Relaxed structures from a DFT study of SiHBr adsorbed on Si-terminated NbSi2(10-12)

They can include metastable forms and reference structures, such as a clean host or a free molecule. Learned potentials proposed many of the starting structures, and made any amorphous part.

A slab (BrHNb27Si61), relaxed in rev-vdW-DF2 with the first 45 atoms held:
90
Lattice="14.3393 0 0 -4.658 10.7008 0 0 0 25" pbc="T T F"
Si 10.837 1.617 6
Si 6.56 2.243 6.037
Si -0.275 5.184 6
Si 9.787 5.81 6.037
Si 2.952 8.751 6
Si -1.325 9.377 6.037
Si 13.782 0.504 6.487
Si 2.67 4.071 6.487
Si 5.897 7.638 6.487
Nb 8.364 0.541 6.881
Si 4.105 1.081 6.863
Nb 11.592 4.108 6.881
Si 7.332 4.648 6.863
Nb 0.479 7.674 6.881
Si 10.559 8.215 6.863
Nb 0.284 2.986 7.313
Nb 3.511 6.553 7.313
Nb 6.738 10.12 7.313
Nb 1.702 0.082 7.744
Nb 4.929 3.648 7.744
Nb 8.156 7.215 7.744
Si 9.119 3.031 7.763
Si -1.993 6.598 7.763
Si 1.234 10.165 7.763
Si 12.238 1.901 8.138
Si 1.126 5.468 8.138
Si 4.353 9.035 8.138
Si 6.803 2.023 8.588
Si 2.526 2.649 8.626
Si 10.03 5.59 8.588
Si 5.753 6.216 8.626
Si -1.082 9.157 8.588
Si 8.981 9.783 8.626
Si 9.748 0.911 9.076
Si -1.364 4.478 9.076
Si 1.863 8.045 9.076
Nb 4.331 0.947 9.47
Si 0.071 1.487 9.451
Nb 7.558 4.514 9.47
Si 3.298 5.054 9.451
Nb 10.785 8.081 9.47
Si 6.525 8.621 9.451
Nb 10.589 3.393 9.901
Nb -0.523 6.96 9.901
Nb 2.704 10.526 9.901
Nb 12.006 0.493 10.305
Si 5.094 3.423 10.319
Nb 0.89 4.064 10.31
Si 8.313 6.992 10.322
Nb 4.123 7.624 10.312
Si -2.809 10.556 10.317
Si 8.217 2.313 10.706
Si 11.436 5.872 10.709
Si 0.326 9.431 10.749
Si 2.725 2.439 11.221
Si 12.836 3.059 11.177
Si 1.732 6.629 11.159
Si 9.18 9.566 11.243
Si 4.955 10.193 11.163
Si 5.957 6 11.251
Si 5.696 1.321 11.733
Si 8.926 4.899 11.713
Si -2.171 8.469 11.68
Nb 0.307 1.375 12.03
Nb 3.545 4.954 12.039
Nb 6.766 8.515 12.038
Si 10.466 1.893 12.204
Si -0.624 5.423 12.195
Si 2.572 9.025 12.182
Nb 6.581 3.771 12.411
Nb 9.814 7.351 12.419
Nb 3.326 0.225 12.456
Nb 7.989 0.899 12.845
Si 12.268 0.218 12.943
Nb 11.185 4.423 12.856
Nb 0.08 7.992 12.928
Si 1.182 3.749 12.951
Si 4.386 7.389 12.95
Si 4.164 2.677 13.194
Si 7.409 6.207 13.218
Si -3.682 9.779 13.228
Si 1.735 6.147 13.542
Si -2.233 6.761 13.493
Si 12.789 2.574 13.576
Si 8.915 3.293 13.597
Si 4.975 9.776 13.562
Si 1.187 10.456 13.68
Si -0.864 9.834 14.677
H -0.524 8.255 14.758
Br -1.168 10.068 16.878

A slab (BrHNb27Si61), relaxed in rev-vdW-DF2 with the first 45 atoms held:
90
Lattice="14.3393 0 0 -4.658 10.7008 0 0 0 25" pbc="T T F"
Si 10.837 1.617 6
Si 6.56 2.243 6.037
Si -0.275 5.184 6
Si 9.787 5.81 6.037
Si 2.952 8.751 6
Si -1.325 9.377 6.037
Si 13.782 0.504 6.487
Si 2.67 4.071 6.487
Si 5.897 7.638 6.487
Nb 8.364 0.541 6.881
Si 4.105 1.081 6.863
Nb 11.592 4.108 6.881
Si 7.332 4.648 6.863
Nb 0.479 7.674 6.881
Si 10.559 8.215 6.863
Nb 0.284 2.986 7.313
Nb 3.511 6.553 7.313
Nb 6.738 10.12 7.313
Nb 1.702 0.082 7.744
Nb 4.929 3.648 7.744
Nb 8.156 7.215 7.744
Si 9.119 3.031 7.763
Si -1.993 6.598 7.763
Si 1.234 10.165 7.763
Si 12.238 1.901 8.138
Si 1.126 5.468 8.138
Si 4.353 9.035 8.138
Si 6.803 2.023 8.588
Si 2.526 2.649 8.626
Si 10.03 5.59 8.588
Si 5.753 6.216 8.626
Si -1.082 9.157 8.588
Si 8.981 9.783 8.626
Si 9.748 0.911 9.076
Si -1.364 4.478 9.076
Si 1.863 8.045 9.076
Nb 4.331 0.947 9.47
Si 0.071 1.487 9.451
Nb 7.558 4.514 9.47
Si 3.298 5.054 9.451
Nb 10.785 8.081 9.47
Si 6.525 8.621 9.451
Nb 10.589 3.393 9.901
Nb -0.523 6.96 9.901
Nb 2.704 10.526 9.901
Nb 12.004 0.496 10.312
Si 5.089 3.433 10.332
Nb 0.891 4.071 10.312
Si 8.313 6.997 10.32
Nb 4.121 7.627 10.309
Si -2.809 10.556 10.318
Si 8.22 2.304 10.743
Si 11.445 5.877 10.709
Si 0.33 9.428 10.71
Si 2.712 2.43 11.217
Si 12.835 3.064 11.171
Si 1.721 6.638 11.185
Si 4.959 10.188 11.155
Si 5.953 6 11.261
Si 9.178 9.568 11.253
Si 5.735 1.309 11.635
Si 8.944 4.902 11.677
Si -2.176 8.47 11.713
Nb 0.31 1.385 12.037
Nb 3.53 4.949 12.032
Nb 6.767 8.507 12.044
Si 10.454 1.905 12.214
Si -0.657 5.473 12.212
Si 2.588 9.039 12.224
Nb 3.347 0.229 12.4
Nb 9.814 7.343 12.403
Nb 6.57 3.756 12.487
Si 12.263 0.254 12.942
Nb 8 0.885 12.932
Nb 11.198 4.457 12.863
Nb 0.081 8.025 12.874
Si 1.131 3.799 12.953
Si 4.368 7.338 12.951
Si 4.209 2.68 13.195
Si 7.442 6.206 13.21
Si -3.698 9.774 13.208
Si 4.971 9.707 13.546
Si 12.838 2.632 13.574
Si 8.941 3.413 13.632
Si 1.669 6.15 13.585
Si -2.195 6.867 13.607
Si 0.931 10.431 13.591
Si 6.314 1.984 14.517
H 7.931 1.395 14.764
Br 6.08 2.348 16.722

A slab (BrHNb27Si61), relaxed in rev-vdW-DF2 with the first 45 atoms held:
90
Lattice="14.3393 0 0 -4.658 10.7008 0 0 0 25" pbc="T T F"
Si 10.837 1.617 6
Si 6.56 2.243 6.037
Si -0.275 5.184 6
Si 9.787 5.81 6.037
Si 2.952 8.751 6
Si -1.325 9.377 6.037
Si 13.782 0.504 6.487
Si 2.67 4.071 6.487
Si 5.897 7.638 6.487
Nb 8.364 0.541 6.881
Si 4.105 1.081 6.863
Nb 11.592 4.108 6.881
Si 7.332 4.648 6.863
Nb 0.479 7.674 6.881
Si 10.559 8.215 6.863
Nb 0.284 2.986 7.313
Nb 3.511 6.553 7.313
Nb 6.738 10.12 7.313
Nb 1.702 0.082 7.744
Nb 4.929 3.648 7.744
Nb 8.156 7.215 7.744
Si 9.119 3.031 7.763
Si -1.993 6.598 7.763
Si 1.234 10.165 7.763
Si 12.238 1.901 8.138
Si 1.126 5.468 8.138
Si 4.353 9.035 8.138
Si 6.803 2.023 8.588
Si 2.526 2.649 8.626
Si 10.03 5.59 8.588
Si 5.753 6.216 8.626
Si -1.082 9.157 8.588
Si 8.981 9.783 8.626
Si 9.748 0.911 9.076
Si -1.364 4.478 9.076
Si 1.863 8.045 9.076
Nb 4.331 0.947 9.47
Si 0.071 1.487 9.451
Nb 7.558 4.514 9.47
Si 3.298 5.054 9.451
Nb 10.785 8.081 9.47
Si 6.525 8.621 9.451
Nb 10.589 3.393 9.901
Nb -0.523 6.96 9.901
Nb 2.704 10.526 9.901
Nb 12.014 0.487 10.332
Si 5.08 3.423 10.322
Nb 0.893 4.056 10.309
Si 8.307 6.994 10.333
Nb 4.108 7.623 10.3
Si -2.784 10.568 10.319
Si 8.223 2.304 10.713
Si 11.452 5.865 10.714
Si 0.332 9.438 10.713
Si 12.821 3.07 11.192
Si 5.946 5.985 11.202
Si 1.719 6.626 11.174
Si 9.249 9.57 11.176
Si 4.953 10.2 11.184
Si 2.73 2.429 11.262
Si 5.707 1.327 11.707
Si 8.923 4.896 11.729
Si -2.196 8.438 11.745
Nb 0.303 1.404 12.029
Nb 3.534 4.948 12.036
Nb 6.788 8.515 12.085
Si 10.443 1.897 12.211
Si -0.643 5.46 12.202
Si 2.579 9.03 12.2
Nb 3.361 0.196 12.42
Nb 6.573 3.765 12.41
Nb 9.792 7.336 12.453
Nb 7.964 0.875 12.864
Si 1.15 3.805 12.948
Nb 11.192 4.444 12.867
Si 4.4 7.349 12.935
Nb 0.074 8.015 12.865
Si 12.288 0.32 12.958
Si 4.199 2.628 13.22
Si 7.28 6.173 13.231
Si -3.708 9.878 13.227
Si 12.826 2.635 13.614
Si 8.923 3.268 13.605
Si 1.698 6.17 13.572
Si -2.162 6.814 13.611
Si 4.892 9.71 13.592
Si 1.036 10.415 13.59
Si 8.553 8.862 14.077
H 9.287 7.296 14.298
Br 8.058 9.037 16.26

A slab (BrHNb27Si61), relaxed in rev-vdW-DF2 with the first 45 atoms held:
90
Lattice="14.3393 0 0 -4.658 10.7008 0 0 0 25" pbc="T T F"
Si 10.837 1.617 6
Si 6.56 2.243 6.037
Si -0.275 5.184 6
Si 9.787 5.81 6.037
Si 2.952 8.751 6
Si -1.325 9.377 6.037
Si 13.782 0.504 6.487
Si 2.67 4.071 6.487
Si 5.897 7.638 6.487
Nb 8.364 0.541 6.881
Si 4.105 1.081 6.863
Nb 11.592 4.108 6.881
Si 7.332 4.648 6.863
Nb 0.479 7.674 6.881
Si 10.559 8.215 6.863
Nb 0.284 2.986 7.313
Nb 3.511 6.553 7.313
Nb 6.738 10.12 7.313
Nb 1.702 0.082 7.744
Nb 4.929 3.648 7.744
Nb 8.156 7.215 7.744
Si 9.119 3.031 7.763
Si -1.993 6.598 7.763
Si 1.234 10.165 7.763
Si 12.238 1.901 8.138
Si 1.126 5.468 8.138
Si 4.353 9.035 8.138
Si 6.803 2.023 8.588
Si 2.526 2.649 8.626
Si 10.03 5.59 8.588
Si 5.753 6.216 8.626
Si -1.082 9.157 8.588
Si 8.981 9.783 8.626
Si 9.748 0.911 9.076
Si -1.364 4.478 9.076
Si 1.863 8.045 9.076
Nb 4.331 0.947 9.47
Si 0.071 1.487 9.451
Nb 7.558 4.514 9.47
Si 3.298 5.054 9.451
Nb 10.785 8.081 9.47
Si 6.525 8.621 9.451
Nb 10.589 3.393 9.901
Nb -0.523 6.96 9.901
Nb 2.704 10.526 9.901
Nb 12.004 0.494 10.303
Si 5.09 3.423 10.321
Nb 0.893 4.063 10.311
Si 8.313 6.992 10.321
Nb 4.122 7.621 10.311
Si -2.818 10.556 10.314
Si 8.218 2.313 10.707
Si 11.441 5.876 10.712
Si 0.334 9.421 10.748
Si 2.732 2.433 11.222
Si 12.836 3.064 11.179
Si 1.721 6.638 11.178
Si 9.181 9.568 11.24
Si 4.957 10.194 11.168
Si 5.959 5.997 11.251
Si 5.704 1.323 11.725
Si 8.928 4.9 11.715
Si -2.17 8.482 11.702
Nb 0.306 1.379 12.026
Nb 3.543 4.952 12.036
Nb 6.768 8.514 12.037
Si 10.473 1.892 12.205
Si -0.616 5.427 12.202
Si 2.587 9.017 12.211
Nb 3.338 0.232 12.44
Nb 6.583 3.771 12.415
Nb 9.808 7.351 12.419
Nb 7.994 0.9 12.847
Si 12.281 0.212 12.941
Nb 11.187 4.423 12.855
Si 4.402 7.367 12.95
Nb 0.083 8.002 12.932
Si 1.194 3.746 12.952
Si 4.173 2.668 13.198
Si 7.41 6.205 13.221
Si -3.699 9.781 13.228
Si -2.221 6.768 13.485
Si 12.787 2.57 13.574
Si 8.925 3.288 13.597
Si 1.739 6.149 13.554
Si 4.947 9.749 13.562
Si 1.148 10.449 13.626
Si -0.86 10.642 14.904
Br -0.587 8.402 15.734
H 3.824 0.675 16.21

A slab (BrHNb27Si61), relaxed in rev-vdW-DF2 with the first 45 atoms held:
90
Lattice="14.3393 0 0 -4.658 10.7008 0 0 0 25" pbc="T T F"
Si 10.837 1.617 6
Si 6.56 2.243 6.037
Si -0.275 5.184 6
Si 9.787 5.81 6.037
Si 2.952 8.751 6
Si -1.325 9.377 6.037
Si 13.782 0.504 6.487
Si 2.67 4.071 6.487
Si 5.897 7.638 6.487
Nb 8.364 0.541 6.881
Si 4.105 1.081 6.863
Nb 11.592 4.108 6.881
Si 7.332 4.648 6.863
Nb 0.479 7.674 6.881
Si 10.559 8.215 6.863
Nb 0.284 2.986 7.313
Nb 3.511 6.553 7.313
Nb 6.738 10.12 7.313
Nb 1.702 0.082 7.744
Nb 4.929 3.648 7.744
Nb 8.156 7.215 7.744
Si 9.119 3.031 7.763
Si -1.993 6.598 7.763
Si 1.234 10.165 7.763
Si 12.238 1.901 8.138
Si 1.126 5.468 8.138
Si 4.353 9.035 8.138
Si 6.803 2.023 8.588
Si 2.526 2.649 8.626
Si 10.03 5.59 8.588
Si 5.753 6.216 8.626
Si -1.082 9.157 8.588
Si 8.981 9.783 8.626
Si 9.748 0.911 9.076
Si -1.364 4.478 9.076
Si 1.863 8.045 9.076
Nb 4.331 0.947 9.47
Si 0.071 1.487 9.451
Nb 7.558 4.514 9.47
Si 3.298 5.054 9.451
Nb 10.785 8.081 9.47
Si 6.525 8.621 9.451
Nb 10.589 3.393 9.901
Nb -0.523 6.96 9.901
Nb 2.704 10.526 9.901
Nb 12 0.496 10.303
Si 5.089 3.421 10.319
Nb 0.894 4.062 10.314
Si 8.309 6.985 10.323
Nb 4.125 7.623 10.308
Si -2.789 10.566 10.333
Si 8.216 2.312 10.709
Si 11.44 5.873 10.715
Si 0.322 9.442 10.729
Si 1.746 6.613 11.145
Si 2.719 2.407 11.234
Si 12.831 3.067 11.184
Si 9.165 9.547 11.191
Si 4.952 10.19 11.162
Si 5.955 5.998 11.259
Si 5.696 1.32 11.729
Si 8.928 4.894 11.714
Si -2.185 8.478 11.694
Nb 0.289 1.378 12.035
Nb 3.546 4.942 12.035
Nb 6.762 8.512 12.036
Si 10.462 1.901 12.207
Si -0.64 5.435 12.212
Si 2.559 9.024 12.185
Nb 6.578 3.767 12.411
Nb 9.806 7.347 12.419
Nb 3.347 0.2 12.505
Nb 7.983 0.893 12.85
Si 12.261 0.219 12.939
Nb 11.187 4.438 12.869
Si 4.371 7.391 12.945
Nb 0.085 7.983 12.86
Si 1.169 3.748 12.958
Si 4.156 2.674 13.197
Si 7.42 6.203 13.217
Si -3.838 9.792 13.194
Si 1.701 6.114 13.539
Si -2.22 6.829 13.541
Si 12.777 2.576 13.584
Si 8.914 3.296 13.603
Si 4.977 9.777 13.56
Si 1.159 10.451 13.677
H -1.761 10.586 14.386
Si -0.716 9.409 14.735
Br -0.994 9.587 16.946

A slab (BrHNb27Si61), relaxed in rev-vdW-DF2 with the first 45 atoms held:
90
Lattice="14.3393 0 0 -4.658 10.7008 0 0 0 25" pbc="T T F"
Si 10.837 1.617 6
Si 6.56 2.243 6.037
Si -0.275 5.184 6
Si 9.787 5.81 6.037
Si 2.952 8.751 6
Si -1.325 9.377 6.037
Si 13.782 0.504 6.487
Si 2.67 4.071 6.487
Si 5.897 7.638 6.487
Nb 8.364 0.541 6.881
Si 4.105 1.081 6.863
Nb 11.592 4.108 6.881
Si 7.332 4.648 6.863
Nb 0.479 7.674 6.881
Si 10.559 8.215 6.863
Nb 0.284 2.986 7.313
Nb 3.511 6.553 7.313
Nb 6.738 10.12 7.313
Nb 1.702 0.082 7.744
Nb 4.929 3.648 7.744
Nb 8.156 7.215 7.744
Si 9.119 3.031 7.763
Si -1.993 6.598 7.763
Si 1.234 10.165 7.763
Si 12.238 1.901 8.138
Si 1.126 5.468 8.138
Si 4.353 9.035 8.138
Si 6.803 2.023 8.588
Si 2.526 2.649 8.626
Si 10.03 5.59 8.588
Si 5.753 6.216 8.626
Si -1.082 9.157 8.588
Si 8.981 9.783 8.626
Si 9.748 0.911 9.076
Si -1.364 4.478 9.076
Si 1.863 8.045 9.076
Nb 4.331 0.947 9.47
Si 0.071 1.487 9.451
Nb 7.558 4.514 9.47
Si 3.298 5.054 9.451
Nb 10.785 8.081 9.47
Si 6.525 8.621 9.451
Nb 10.589 3.393 9.901
Nb -0.523 6.96 9.901
Nb 2.704 10.526 9.901
Nb 12.005 0.488 10.309
Si 5.079 3.427 10.332
Nb 0.881 4.056 10.301
Si 8.328 7.001 10.319
Nb 4.129 7.621 10.333
Si -2.805 10.557 10.322
Si 8.225 2.299 10.713
Si 11.445 5.872 10.713
Si 0.338 9.438 10.712
Si 2.718 2.418 11.202
Si 12.831 3.058 11.174
Si 6.022 6.004 11.177
Si 1.726 6.633 11.183
Si 4.936 10.204 11.191
Si 9.184 9.563 11.263
Si 5.696 1.33 11.728
Si 8.916 4.872 11.745
Si -2.178 8.461 11.707
Nb 0.307 1.381 12.036
Nb 6.757 8.538 12.028
Nb 3.56 4.948 12.085
Si 10.469 1.894 12.203
Si -0.649 5.464 12.2
Si 2.557 9.031 12.21
Nb 3.346 0.198 12.409
Nb 9.815 7.33 12.42
Nb 6.563 3.768 12.453
Si 12.262 0.24 12.947
Nb 7.965 0.878 12.866
Si 1.173 3.783 12.934
Nb 11.187 4.449 12.865
Nb 0.079 8.01 12.864
Si 4.401 7.455 12.96
Si 4.054 2.605 13.229
Si 7.405 6.312 13.229
Si -3.686 9.761 13.22
Si 12.813 2.606 13.572
Si 8.949 3.248 13.611
Si 1.667 6.145 13.592
Si -2.191 6.85 13.591
Si 4.945 9.774 13.614
Si 1.037 10.403 13.604
Si 5.332 5.303 14.077
H 6.064 3.734 14.297
Br 4.829 5.465 16.259
